Relaxed structures from a DFT study of Cl substituting for Si at the Σ11 (113)[1-10] symmetric tilt grain boundary in fluorite CoSi2

They can include metastable forms and reference structures, such as a clean host or a free molecule. Learned potentials proposed many of the starting structures, and made any amorphous part.

A periodic cell (ClCo60Si119), relaxed in r2SCAN with the first 26 atoms held:
180
Lattice="9.3966 6.233 0 -5.638 6.233 0 0 0 24.167" pbc="T T T"
Si -1.751 3.025 0.036
Si 1.753 2.995 0.038
Si 3.632 9.229 0.038
Si 0.128 9.258 0.036
Si -3.774 4.719 1.103
Si 3.744 4.719 1.103
Si 0.012 4.784 1.135
Si 1.891 11.017 1.135
Si -1.89 6.442 1.382
Si 5.627 6.442 1.382
Si 0.009 0.153 1.489
Si 1.889 6.386 1.489
Si 1.903 6.186 22.574
Si 3.783 12.419 22.574
Si -1.891 6.326 22.694
Si 5.626 6.326 22.694
Co -0.003 2.228 22.853
Co 1.876 8.461 22.853
Si -3.765 4.527 23.04
Si 3.752 4.527 23.04
Si -0.001 4.692 23.037
Si 1.878 10.925 23.037
Co -3.831 6.83 24.094
Co 3.687 6.83 24.094
Co 0.06 6.886 24.142
Co 7.578 6.886 24.142
Co -1.874 4.109 2.027
Co 5.644 4.112 2.031
Co 1.869 4.047 2.053
Co 3.749 10.279 2.051
Si 1.879 1.769 2.285
Si -0.003 8.035 2.283
Si 3.761 8 2.284
Si 7.514 8.034 2.282
Si -0.015 3.494 3.283
Si 3.767 3.496 3.271
Si 1.867 9.727 3.285
Si 5.647 9.725 3.272
Co -1.878 7.448 3.447
Co 5.641 7.446 3.447
Co -0.006 1.217 3.477
Co 1.874 7.45 3.476
Si -1.885 5.205 4.043
Si 1.872 5.198 4.044
Si 3.755 11.432 4.039
Si 5.636 5.205 4.051
Si -3.757 6.884 4.713
Si -0.007 6.897 4.735
Si 3.762 6.888 4.716
Si 7.508 6.898 4.742
Co -3.764 4.634 5.243
Co -0.012 4.642 5.248
Co 3.754 4.64 5.247
Co 1.879 10.877 5.25
Si -0.012 2.338 5.541
Si -1.878 8.566 5.533
Si 1.874 8.571 5.542
Si 5.638 8.561 5.541
Si -1.89 4.074 6.433
Si 1.869 4.06 6.412
Si 5.635 4.072 6.427
Si 3.756 10.302 6.423
Co 1.872 1.752 6.707
Co -0.001 8.01 6.747
Co 3.75 7.991 6.719
Co 7.515 8.013 6.758
Si -3.773 5.741 7.237
Si 3.739 5.747 7.244
Si -0.003 5.753 7.231
Si 7.529 5.756 7.237
Si -0.001 1.2 7.94
Si -1.887 7.423 7.892
Si 5.625 7.446 7.944
Si 1.875 7.44 7.951
Co -1.886 5.206 8.491
Co 1.848 5.183 8.477
Co 5.64 5.213 8.466
Co 3.757 11.426 8.507
Si -1.881 2.915 8.73
Si 1.865 2.863 8.661
Si 3.75 9.11 8.661
Si -0.01 9.151 8.736
Si 3.808 4.576 9.605
Si -3.684 4.627 9.688
Si -0.078 4.61 9.663
Si 1.79 10.884 9.673
Co -1.897 8.436 9.889
Co 0.017 2.323 9.989
Co 1.886 8.609 9.985
Co 5.617 8.565 9.982
Si -0.006 0.077 10.505
Si 5.633 6.206 10.55
Si 1.829 6.317 10.455
Si -1.866 6.145 10.617
Co 1.851 4.004 10.709
Co 3.742 10.264 10.756
Si 3.749 7.866 10.905
Si 7.506 7.95 10.94
Si 1.918 1.587 10.96
Si -0.012 7.904 10.951
Co 3.652 5.818 11.831
Co 0.084 5.549 11.997
Co -3.842 5.569 12.027
Co 7.569 5.675 12.019
Si 0.107 3.219 12.112
Si 1.985 9.51 12.113
Si 5.499 9.458 12.107
Cl 3.939 3.747 12.589
Si 1.866 1.398 13.227
Si 0.037 7.636 13.191
Si 3.76 7.706 13.209
Si 7.532 7.791 13.177
Si -1.862 5.96 13.383
Si 5.688 6.139 13.539
Si 1.9 6.1 13.558
Si 3.734 12.32 13.551
Co 0.007 2.175 14.143
Co 1.895 8.445 14.123
Co 5.641 8.423 14.124
Co -1.868 8.165 14.24
Si -3.766 4.474 14.36
Si 0.009 4.454 14.357
Si 1.876 10.709 14.373
Si 3.773 4.236 14.741
Si 1.866 2.705 15.386
Si -1.876 2.758 15.367
Si 0.041 8.947 15.378
Si 3.768 8.993 15.372
Co -1.875 5.039 15.519
Co 1.897 5.012 15.557
Co 5.637 5.036 15.55
Co 3.758 11.272 15.564
Si -0.002 1.045 16.148
Si 1.895 7.275 16.126
Si 5.642 7.288 16.133
Si -1.873 7.238 16.232
Si -3.755 5.573 16.828
Si 0.012 5.58 16.809
Si 7.516 5.599 16.821
Si 3.769 5.618 16.889
Co 3.764 7.853 17.346
Co 7.517 7.852 17.34
Co 1.88 1.599 17.366
Co 0.018 7.834 17.354
Si -1.882 3.924 17.632
Si 3.764 10.154 17.641
Si 1.881 3.903 17.654
Si 5.647 3.911 17.651
Si -0.003 2.186 18.525
Si -1.868 8.411 18.546
Si 1.891 8.42 18.526
Si 5.643 8.415 18.531
Co 0.001 4.495 18.814
Co 1.885 10.73 18.819
Co -3.754 4.479 18.852
Co 3.764 4.475 18.86
Si 0.013 6.736 19.349
Si 3.755 6.739 19.344
Si 7.524 6.741 19.336
Si -3.766 6.732 19.354
Si 1.877 5.049 20.041
Si -1.87 5.051 20.042
Si 5.649 5.052 20.045
Si 3.758 11.284 20.041
Co -0.002 1.066 20.596
Co -1.875 7.286 20.6
Co 1.885 7.299 20.597
Co 5.642 7.289 20.592
Si 3.766 3.343 20.834
Si -0.007 3.383 20.765
Si 1.876 9.617 20.766
Si 5.643 9.579 20.827
Si 1.951 1.622 21.769
Si -0.077 7.878 21.786
Si 3.834 7.857 21.772
Si 7.438 7.878 21.787
Co 1.85 3.908 22.083
Co -1.855 3.96 22.097
Co 5.663 3.96 22.098
Co 3.73 10.141 22.084

A periodic cell (ClCo60Si119), relaxed in r2SCAN with the first 26 atoms held:
180
Lattice="9.3966 6.233 0 -5.638 6.233 0 0 0 24.167" pbc="T T T"
Si -1.751 3.025 0.036
Si 1.753 2.995 0.038
Si 3.632 9.229 0.038
Si 0.128 9.258 0.036
Si -3.774 4.719 1.103
Si 3.744 4.719 1.103
Si 0.012 4.784 1.135
Si 1.891 11.017 1.135
Si -1.89 6.442 1.382
Si 5.627 6.442 1.382
Si 0.009 0.153 1.489
Si 1.889 6.386 1.489
Si 1.903 6.186 22.574
Si 3.783 12.419 22.574
Si -1.891 6.326 22.694
Si 5.626 6.326 22.694
Co -0.003 2.228 22.853
Co 1.876 8.461 22.853
Si -3.765 4.527 23.04
Si 3.752 4.527 23.04
Si -0.001 4.692 23.037
Si 1.878 10.925 23.037
Co -3.831 6.83 24.094
Co 3.687 6.83 24.094
Co 0.06 6.886 24.142
Co 7.578 6.886 24.142
Co 1.869 4.045 2.05
Co -1.872 4.109 2.028
Co 5.645 4.109 2.03
Co 3.749 10.279 2.054
Si 1.885 1.767 2.284
Si 0.002 8.033 2.284
Si 3.763 8.001 2.286
Si 7.519 8.033 2.283
Si -0.011 3.492 3.287
Si 3.767 3.489 3.268
Si 1.868 9.727 3.287
Si 5.65 9.722 3.269
Co -1.872 7.443 3.446
Co 5.644 7.443 3.447
Co 0 1.215 3.478
Co 1.879 7.45 3.48
Si -1.869 5.202 4.047
Si 1.881 5.194 4.037
Si 3.762 11.428 4.045
Si 5.642 5.202 4.05
Si -3.749 6.882 4.715
Si -0.004 6.893 4.738
Si 3.769 6.88 4.716
Si 7.514 6.896 4.738
Co -3.747 4.631 5.24
Co 3.76 4.628 5.238
Co 0.006 4.639 5.256
Co 1.88 10.876 5.258
Si 0.001 2.331 5.546
Si -1.87 8.558 5.535
Si 1.877 8.569 5.546
Si 5.649 8.557 5.536
Si -1.873 4.07 6.431
Si 1.885 4.058 6.423
Si 5.635 4.064 6.431
Si 3.769 10.291 6.41
Co 1.889 1.751 6.716
Co 3.764 7.98 6.711
Co -0.001 8.001 6.754
Co 7.52 8.004 6.756
Si -3.749 5.744 7.229
Si 0.017 5.741 7.246
Si 3.752 5.736 7.228
Si 7.523 5.748 7.25
Si 0.009 1.201 7.936
Si -1.876 7.434 7.949
Si 1.887 7.406 7.903
Si 5.639 7.436 7.952
Co -1.868 5.2 8.494
Co 1.894 5.169 8.507
Co 5.619 5.2 8.481
Co 3.781 11.42 8.471
Si -1.877 2.911 8.723
Si 1.91 2.858 8.666
Si -0.009 9.138 8.745
Si 3.779 9.108 8.655
Si 1.833 10.835 9.596
Si -3.684 4.62 9.659
Si -0.062 4.633 9.674
Si 3.854 4.594 9.709
Co 1.906 8.489 9.874
Co 0.047 2.356 9.966
Co -1.895 8.51 10.018
Co 5.615 8.563 9.99
Si -0.016 0.083 10.443
Si 1.878 6.274 10.518
Si -1.86 6.153 10.601
Si 5.633 6.218 10.555
Co 3.8 10.258 10.726
Co 1.893 3.997 10.765
Si 1.879 1.56 10.945
Si 0.026 7.883 10.947
Si 7.53 8.019 10.929
Si 3.737 7.83 10.957
Co 7.583 5.888 11.833
Co -3.806 5.614 12.043
Co 0.044 5.558 12.003
Si 0.07 3.224 12.112
Si 3.669 3.214 12.115
Co 3.724 5.569 12.062
Si 5.578 9.489 12.104
Cl 1.731 9.999 12.555
Si 1.854 1.472 13.215
Si -0.003 7.639 13.191
Si 3.754 7.672 13.224
Si 7.524 7.785 13.188
Si -1.883 6.017 13.452
Si 1.879 6.028 13.525
Si 5.621 6.129 13.523
Si 3.731 12.362 13.569
Co -1.889 8.356 14.106
Co 5.629 8.427 14.123
Co 0.007 2.206 14.153
Co 1.873 8.274 14.242
Si 3.764 4.43 14.366
Si -3.768 4.474 14.369
Si -0.008 4.476 14.368
Si 1.87 10.532 14.739
Si 1.895 2.744 15.378
Si -1.889 2.766 15.367
Si -0.052 8.959 15.374
Si 3.783 8.971 15.39
Co -1.889 5.046 15.537
Co 5.626 5.041 15.55
Co 1.885 5.014 15.565
Co 3.749 11.271 15.567
Si -0.004 1.058 16.14
Si -1.889 7.277 16.148
Si 5.635 7.288 16.137
Si 1.876 7.24 16.195
Si -3.758 5.586 16.836
Si -0.01 5.587 16.808
Si 3.76 5.582 16.843
Si 7.507 5.64 16.874
Co -0.01 7.844 17.349
Co 7.512 7.866 17.346
Co 1.877 1.606 17.351
Co 3.759 7.841 17.357
Si -1.889 3.934 17.637
Si 1.881 3.91 17.645
Si 5.622 3.915 17.653
Si 3.765 10.149 17.655
Si -0.001 2.191 18.521
Si -1.886 8.414 18.537
Si 1.875 8.422 18.528
Si 5.638 8.419 18.536
Co -0.003 4.499 18.815
Co 1.876 10.731 18.823
Co -3.76 4.484 18.857
Co 3.754 4.479 18.86
Si -3.768 6.739 19.345
Si 0.003 6.74 19.343
Si 3.751 6.736 19.348
Si 7.522 6.747 19.345
Si -1.874 5.054 20.046
Si 1.87 5.054 20.04
Si 5.64 5.053 20.048
Si 3.752 11.287 20.044
Co -0.001 1.069 20.593
Co -1.879 7.29 20.598
Co 1.876 7.301 20.597
Co 5.64 7.291 20.596
Si 3.763 3.345 20.832
Si -0.009 3.386 20.764
Si 1.871 9.616 20.768
Si 5.643 9.581 20.83
Si 1.95 1.624 21.77
Si -0.081 7.879 21.786
Si 3.829 7.857 21.767
Si 7.437 7.879 21.789
Co 1.85 3.909 22.083
Co -1.854 3.96 22.098
Co 5.662 3.96 22.099
Co 3.73 10.141 22.084

A slab (ClCo60Si119, net moment 2.2 μB), relaxed in r2SCAN with the first 26 atoms held:
180
Lattice="9.3966 6.233 0 -5.638 6.233 0 0 0 36.9" pbc="T T F"
Si 1.898 6.158 16.86
Si 3.777 12.391 16.86
Si -1.894 6.297 16.988
Si 5.623 6.297 16.988
Co -0.006 2.196 17.152
Co 1.874 8.429 17.152
Si -3.769 4.502 17.34
Si 3.748 4.502 17.34
Si -0.004 4.662 17.339
Si 1.875 10.895 17.339
Co -3.834 6.801 18.39
Co 3.683 6.801 18.39
Co 0.057 6.857 18.439
Co 7.574 6.857 18.439
Si -1.757 2.994 18.504
Si 1.75 2.966 18.503
Si 0.123 9.226 18.504
Si 3.63 9.199 18.503
Si -3.775 4.689 19.567
Si 3.742 4.689 19.567
Si 0.009 4.753 19.599
Si 1.889 10.986 19.599
Si -1.894 6.41 19.857
Si 5.624 6.41 19.857
Si 0.006 0.122 19.954
Si 1.886 6.355 19.954
Si -0.045 3.308 6.502
Si 1.834 9.541 6.502
Co 0.043 5.592 6.836
Co 7.56 5.592 6.836
Si 0.108 7.9 7.225
Si 7.625 7.9 7.226
Si 1.734 1.738 7.258
Si 3.613 7.971 7.258
Si -1.783 6.137 7.972
Si 5.734 6.137 7.972
Si -5.604 6.227 7.971
Si 1.913 6.227 7.971
Co -1.922 8.365 8.243
Co 5.595 8.365 8.243
Co -0.018 2.236 8.615
Co 1.861 8.469 8.614
Si -3.781 4.382 8.698
Si 3.736 4.382 8.698
Si 0.026 4.477 8.771
Si 1.905 10.71 8.771
Si -1.976 2.722 9.588
Si 1.931 2.734 9.623
Si -0.096 8.955 9.588
Si 3.81 8.967 9.623
Co -1.923 5.003 9.905
Co 1.917 5.003 9.946
Co 5.594 5.003 9.905
Co 3.797 11.236 9.946
Si -1.897 7.275 10.334
Si 5.621 7.275 10.334
Si -0.006 0.995 10.457
Si 1.873 7.229 10.457
Si -0.017 5.571 11.12
Si 7.501 5.571 11.12
Si -3.75 5.572 11.176
Si 3.768 5.572 11.176
Co 1.9 1.593 11.616
Co -0.039 7.818 11.599
Co 3.779 7.826 11.616
Co 7.478 7.818 11.598
Si -1.896 3.874 11.955
Si 1.89 3.88 11.966
Si 5.622 3.873 11.955
Si 3.769 10.113 11.966
Si -0.014 2.16 12.794
Si -1.883 8.397 12.834
Si 1.866 8.393 12.794
Si 5.634 8.397 12.834
Co -0.008 4.467 13.11
Co 1.871 10.7 13.11
Co -3.758 4.453 13.177
Co 3.759 4.453 13.177
Si -3.767 6.714 13.621
Si 0 6.716 13.613
Si 3.751 6.714 13.621
Si 7.517 6.716 13.613
Si -1.875 5.024 14.346
Si 1.865 5.026 14.338
Si 5.642 5.025 14.346
Si 3.744 11.259 14.338
Co -0.007 1.048 14.874
Co -1.88 7.261 14.885
Co 1.873 7.281 14.874
Co 5.637 7.261 14.885
Si 3.762 3.315 15.135
Si -0.011 3.357 15.059
Si 5.642 9.548 15.135
Si 1.868 9.591 15.059
Si 1.945 1.595 16.057
Si 3.825 7.828 16.057
Si 7.436 7.85 16.075
Si -0.081 7.85 16.075
Co -1.856 3.929 16.399
Co 1.845 3.879 16.38
Co 5.661 3.929 16.399
Co 3.724 10.113 16.38
Co 1.868 4.015 20.518
Co -1.875 4.078 20.5
Co 5.641 4.078 20.496
Co 3.748 10.25 20.519
Si 1.879 1.736 20.759
Si -0.008 7.999 20.758
Si 3.757 7.971 20.76
Si 7.515 8 20.757
Si -0.013 3.452 21.748
Si 3.764 3.457 21.744
Si 1.865 9.686 21.745
Si 5.645 9.692 21.743
Co -1.884 7.414 21.931
Co 1.873 7.412 21.948
Co 5.639 7.415 21.924
Co 0 1.181 21.956
Si -1.886 5.171 22.522
Si 1.878 5.163 22.511
Si 5.63 5.17 22.517
Si 3.753 11.397 22.511
Si 3.762 6.844 23.191
Si -3.755 6.853 23.221
Si -0.01 6.859 23.221
Si 7.512 6.857 23.215
Co -3.766 4.594 23.721
Co 0.003 4.599 23.707
Co 3.755 4.593 23.719
Co 1.872 10.832 23.708
Si 0.001 2.298 24.028
Si -1.89 8.52 24.032
Si 1.864 8.531 24.008
Si 5.629 8.519 24.021
Si -1.876 4.011 24.877
Si 1.876 4.001 24.887
Si 5.636 4.021 24.892
Si 3.747 10.241 24.875
Co 3.727 7.928 25.204
Co 0.003 7.97 25.239
Co 7.528 7.962 25.233
Co 1.863 1.712 25.254
Si -3.768 5.708 25.709
Si 0.037 5.718 25.688
Si 3.746 5.689 25.716
Si 7.535 5.717 25.686
Si 5.63 7.397 26.406
Si -0.025 1.166 26.5
Si -1.876 7.414 26.462
Si 1.868 7.387 26.455
Co 1.861 5.094 26.943
Co -1.818 5.162 26.881
Co 5.671 5.165 26.922
Co 3.721 11.361 26.938
Si 3.704 9.066 27.136
Si 1.827 2.808 27.231
Si -1.882 2.867 27.226
Si 0.007 9.108 27.228
Si -3.688 4.603 27.998
Si 3.836 4.549 28.069
Si 1.816 10.776 28.133
Si -0.066 4.55 28.189
Co 5.559 8.599 28.314
Co -1.89 8.542 28.456
Co 1.881 8.534 28.519
Co -0.063 2.282 28.566
Si 1.874 6.331 28.82
Si 0.006 0.051 28.934
Si -1.881 6.261 28.924
Si 5.623 6.352 28.901
Co 3.781 10.188 29.218
Co 1.915 4.056 29.272
Si -0.035 7.943 29.454
Si 1.894 1.662 29.561
Si 3.78 7.914 29.615
Si 7.369 8.029 29.576
Co -3.771 5.658 29.96
Co 3.704 5.692 30.08
Si 5.794 9.711 30.406
Cl 2.424 4.561 31.488

A slab (ClCo60Si119, net moment 1.2 μB), relaxed in r2SCAN with the first 26 atoms held:
180
Lattice="9.3966 6.233 0 -5.638 6.233 0 0 0 36.9" pbc="T T F"
Si 1.898 6.158 16.86
Si 3.777 12.391 16.86
Si -1.894 6.297 16.988
Si 5.623 6.297 16.988
Co -0.006 2.196 17.152
Co 1.874 8.429 17.152
Si -3.769 4.502 17.34
Si 3.748 4.502 17.34
Si -0.004 4.662 17.339
Si 1.875 10.895 17.339
Co -3.834 6.801 18.39
Co 3.683 6.801 18.39
Co 0.057 6.857 18.439
Co 7.574 6.857 18.439
Si -1.757 2.994 18.504
Si 1.75 2.966 18.503
Si 0.123 9.226 18.504
Si 3.63 9.199 18.503
Si -3.775 4.689 19.567
Si 3.742 4.689 19.567
Si 0.009 4.753 19.599
Si 1.889 10.986 19.599
Si -1.894 6.41 19.857
Si 5.624 6.41 19.857
Si 0.006 0.122 19.954
Si 1.886 6.355 19.954
Cl 6.698 5.196 4.931
Si -0.017 3.245 6.492
Co 7.504 5.706 6.778
Co 0.004 5.502 6.856
Si 1.747 1.697 7.288
Si 0.006 7.739 7.329
Si 7.602 7.915 7.273
Si 3.768 7.796 7.381
Si -1.831 6.123 7.987
Si 1.88 6.097 7.971
Si 5.732 6.188 8.025
Si 3.73 12.429 8.051
Co -1.929 8.372 8.294
Co 1.893 8.38 8.341
Co 5.649 8.406 8.316
Co -0.013 2.189 8.609
Si -3.782 4.401 8.724
Si 3.735 4.396 8.689
Si 1.92 10.651 8.694
Si -0.002 4.426 8.807
Si -0.018 8.954 9.544
Si -1.934 2.736 9.647
Si 1.914 2.736 9.648
Si 3.766 8.964 9.607
Co -1.928 5.012 9.946
Co 5.622 4.983 9.884
Co 1.901 5.004 9.975
Co 3.779 11.207 9.975
Si -1.888 7.284 10.353
Si 1.879 7.273 10.357
Si 5.634 7.274 10.369
Si -0.007 0.983 10.479
Si -0.013 5.586 11.126
Si 3.775 5.564 11.143
Si 7.497 5.552 11.109
Si -3.765 5.565 11.187
Co 1.901 1.586 11.631
Co -0.004 7.835 11.567
Co 3.757 7.816 11.595
Co 7.483 7.806 11.627
Si 5.631 3.877 11.944
Si -1.9 3.866 11.977
Si 1.891 3.867 11.983
Si 3.762 10.093 11.98
Si -0.01 2.16 12.806
Si -1.863 8.396 12.816
Si 1.871 8.392 12.789
Si 5.619 8.388 12.83
Co -0.007 4.469 13.112
Co 1.871 10.7 13.118
Co -3.764 4.444 13.187
Co 3.765 4.456 13.165
Si -3.764 6.708 13.628
Si 0.005 6.724 13.592
Si 3.747 6.717 13.609
Si 7.516 6.711 13.63
Si -1.875 5.029 14.348
Si 1.87 5.03 14.335
Si 5.642 5.027 14.343
Si 3.743 11.258 14.345
Co -0.004 1.046 14.881
Co -1.874 7.266 14.879
Co 1.873 7.28 14.875
Co 5.631 7.26 14.888
Si 3.764 3.317 15.129
Si -0.01 3.357 15.061
Si 5.639 9.543 15.14
Si 1.869 9.586 15.059
Si 1.95 1.595 16.058
Si -0.079 7.849 16.074
Si 3.821 7.827 16.057
Si 7.434 7.849 16.075
Co -1.856 3.929 16.398
Co 1.846 3.88 16.377
Co 5.66 3.929 16.398
Co 3.724 10.112 16.384
Co 1.869 4.016 20.518
Co -1.876 4.078 20.499
Co 5.641 4.078 20.499
Co 3.748 10.249 20.518
Si 1.879 1.738 20.761
Si -0.006 7.999 20.757
Si 3.758 7.971 20.758
Si 7.511 8 20.758
Si -0.013 3.453 21.745
Si 3.764 3.459 21.744
Si 1.866 9.687 21.745
Si 5.643 9.692 21.745
Co -0.004 1.18 21.95
Co -1.881 7.415 21.931
Co 1.876 7.413 21.949
Co 5.636 7.415 21.93
Si -1.888 5.171 22.52
Si 1.877 5.164 22.509
Si 5.63 5.171 22.52
Si 3.756 11.397 22.509
Si -3.758 6.849 23.203
Si 3.76 6.849 23.203
Si -0.006 6.862 23.22
Si 7.511 6.861 23.221
Co -3.765 4.594 23.724
Co -0.001 4.602 23.704
Co 3.753 4.593 23.724
Co 1.878 10.835 23.704
Si -0.01 2.302 24.013
Si -1.891 8.521 24.03
Si 1.87 8.535 24.013
Si 5.626 8.521 24.03
Si -1.874 4.027 24.89
Si 1.869 4.009 24.887
Si 5.643 4.027 24.889
Si 3.748 10.242 24.887
Co 1.843 1.704 25.224
Co 3.723 7.938 25.224
Co 0.012 7.976 25.238
Co 7.529 7.976 25.238
Si -3.77 5.705 25.711
Si 0.033 5.728 25.675
Si 3.747 5.705 25.711
Si 7.55 5.728 25.675
Si -1.886 7.407 26.418
Si 5.631 7.407 26.418
Si -0.024 1.167 26.505
Si 1.856 7.4 26.505
Co 1.842 5.125 26.946
Co -1.815 5.176 26.904
Co 5.702 5.176 26.904
Co 3.721 11.358 26.947
Si 1.809 2.824 27.175
Si -1.876 2.875 27.232
Si 0.004 9.108 27.232
Si 3.688 9.057 27.175
Si -3.681 4.612 28.012
Si 3.836 4.612 28.012
Si -0.068 4.551 28.167
Si 1.812 10.784 28.167
Co -1.944 8.599 28.337
Co 5.573 8.599 28.338
Co -0.043 2.299 28.575
Co 1.837 8.532 28.575
Si 0.01 0.06 28.933
Si -1.862 6.33 28.937
Si 1.89 6.293 28.933
Si 5.655 6.331 28.938
Co 1.912 3.967 29.229
Co 3.792 10.2 29.23
Si 1.911 1.694 29.65
Si 3.79 7.927 29.65
Si -0.124 8.046 29.569
Si 7.393 8.046 29.569
Co -3.762 5.687 29.964
Co 3.756 5.687 29.964
Si 3.922 3.505 30.415
Si 5.802 9.738 30.415

A slab (ClCo60Si119, net moment 1.2 μB), relaxed in r2SCAN with the first 26 atoms held:
180
Lattice="9.3966 6.233 0 -5.638 6.233 0 0 0 36.9" pbc="T T F"
Si 1.898 6.158 16.86
Si 3.777 12.391 16.86
Si -1.894 6.297 16.988
Si 5.623 6.297 16.988
Co -0.006 2.196 17.152
Co 1.874 8.429 17.152
Si -3.769 4.502 17.34
Si 3.748 4.502 17.34
Si -0.004 4.662 17.339
Si 1.875 10.895 17.339
Co -3.834 6.801 18.39
Co 3.683 6.801 18.39
Co 0.057 6.857 18.439
Co 7.574 6.857 18.439
Si -1.757 2.994 18.504
Si 1.75 2.966 18.503
Si 0.123 9.226 18.504
Si 3.63 9.199 18.503
Si -3.775 4.689 19.567
Si 3.742 4.689 19.567
Si 0.009 4.753 19.599
Si 1.889 10.986 19.599
Si -1.894 6.41 19.857
Si 5.624 6.41 19.857
Si 0.006 0.122 19.954
Si 1.886 6.355 19.954
Cl 5.678 5.261 5.788
Si -0.013 3.228 6.505
Co 7.608 5.673 6.834
Co 0.016 5.489 6.87
Si 1.745 1.69 7.295
Si 0.01 7.725 7.336
Si 7.632 7.884 7.287
Si 3.75 7.871 7.363
Si 5.702 6.157 7.94
Si -1.821 6.11 7.992
Si 1.91 6.096 7.969
Si -5.574 6.176 7.996
Co -1.928 8.356 8.3
Co 1.886 8.404 8.336
Co 5.647 8.369 8.297
Co -0.005 2.195 8.639
Si -3.781 4.38 8.735
Si 3.708 4.384 8.707
Si 1.928 10.657 8.727
Si 0.007 4.426 8.82
Si -0.026 8.959 9.539
Si -1.942 2.724 9.637
Si 3.771 8.964 9.609
Si 1.923 2.741 9.657
Co 5.605 5 9.84
Co -1.929 5.001 9.948
Co 1.896 5.013 9.998
Co 3.785 11.209 9.984
Si 1.875 7.282 10.35
Si -1.888 7.277 10.357
Si 5.627 7.274 10.367
Si -0.006 0.973 10.485
Si -0.021 5.591 11.133
Si 3.777 5.568 11.145
Si 7.486 5.552 11.095
Si -3.759 5.566 11.193
Co 1.904 1.585 11.637
Co -0.006 7.844 11.565
Co 3.754 7.821 11.597
Co 7.479 7.801 11.624
Si 5.628 3.89 11.927
Si -1.898 3.863 11.981
Si 1.889 3.867 11.993
Si 3.762 10.096 11.982
Si -0.012 2.159 12.804
Si -1.861 8.399 12.819
Si 1.868 8.395 12.788
Si 5.618 8.388 12.829
Co -0.009 4.47 13.12
Co 1.866 10.706 13.109
Co -3.763 4.442 13.189
Co 3.767 4.458 13.165
Si -3.765 6.706 13.632
Si 0.005 6.727 13.59
Si 3.745 6.719 13.609
Si 7.515 6.712 13.631
Si 1.87 5.031 14.336
Si 5.641 5.027 14.343
Si 3.74 11.258 14.342
Si -1.877 5.03 14.351
Co -0.006 1.046 14.882
Co -1.874 7.267 14.879
Co 1.873 7.283 14.875
Co 5.631 7.26 14.887
Si 3.765 3.319 15.129
Si -0.01 3.356 15.063
Si 5.639 9.542 15.142
Si 1.868 9.59 15.055
Si 1.95 1.595 16.059
Si -0.079 7.849 16.074
Si 3.821 7.827 16.057
Si 7.433 7.849 16.077
Co -1.856 3.928 16.4
Co 1.847 3.88 16.377
Co 5.661 3.93 16.398
Co 3.723 10.112 16.383
Co 1.869 4.016 20.517
Co -1.876 4.078 20.499
Co 5.641 4.078 20.499
Co 3.748 10.249 20.518
Si 1.879 1.738 20.76
Si -0.006 7.999 20.758
Si 3.758 7.971 20.759
Si 7.511 8 20.758
Si -0.013 3.453 21.745
Si 3.764 3.459 21.744
Si 1.867 9.687 21.745
Si 5.644 9.692 21.745
Co -0.003 1.18 21.95
Co -1.881 7.415 21.93
Co 1.876 7.413 21.949
Co 5.636 7.415 21.93
Si -1.887 5.171 22.52
Si 1.877 5.164 22.509
Si 5.63 5.171 22.52
Si 3.757 11.397 22.509
Si -3.757 6.849 23.203
Si 3.76 6.849 23.203
Si -0.006 6.862 23.22
Si 7.511 6.862 23.221
Co -3.765 4.594 23.724
Co -0.001 4.602 23.704
Co 3.753 4.593 23.724
Co 1.879 10.835 23.704
Si -0.01 2.302 24.013
Si -1.891 8.521 24.03
Si 1.87 8.535 24.013
Si 5.626 8.521 24.03
Si -1.874 4.028 24.89
Si 1.869 4.01 24.887
Si 5.643 4.028 24.89
Si 3.748 10.243 24.887
Co 1.844 1.705 25.224
Co 3.723 7.938 25.224
Co 0.012 7.976 25.238
Co 7.53 7.976 25.238
Si -3.77 5.705 25.711
Si 0.033 5.728 25.675
Si 3.748 5.705 25.711
Si 7.551 5.729 25.675
Si -1.885 7.408 26.418
Si 5.632 7.408 26.418
Si -0.024 1.167 26.505
Si 1.856 7.4 26.505
Co 1.842 5.126 26.946
Co -1.815 5.177 26.904
Co 5.703 5.177 26.904
Co 3.721 11.359 26.947
Si 1.809 2.824 27.175
Si -1.875 2.875 27.232
Si 0.004 9.108 27.232
Si 3.688 9.057 27.175
Si -3.681 4.612 28.012
Si 3.837 4.612 28.012
Si -0.067 4.551 28.167
Si 1.812 10.784 28.167
Co -1.944 8.599 28.337
Co 5.574 8.599 28.337
Co -0.042 2.299 28.575
Co 1.837 8.532 28.575
Si 0.011 0.061 28.933
Si -1.861 6.331 28.938
Si 1.89 6.294 28.933
Si 5.656 6.331 28.938
Co 1.913 3.967 29.229
Co 3.792 10.2 29.23
Si 1.912 1.695 29.65
Si -0.123 8.047 29.569
Si 7.394 8.046 29.569
Si 3.791 7.928 29.65
Co -3.761 5.688 29.964
Co 3.756 5.687 29.964
Si 3.923 3.505 30.415
Si 5.803 9.738 30.415
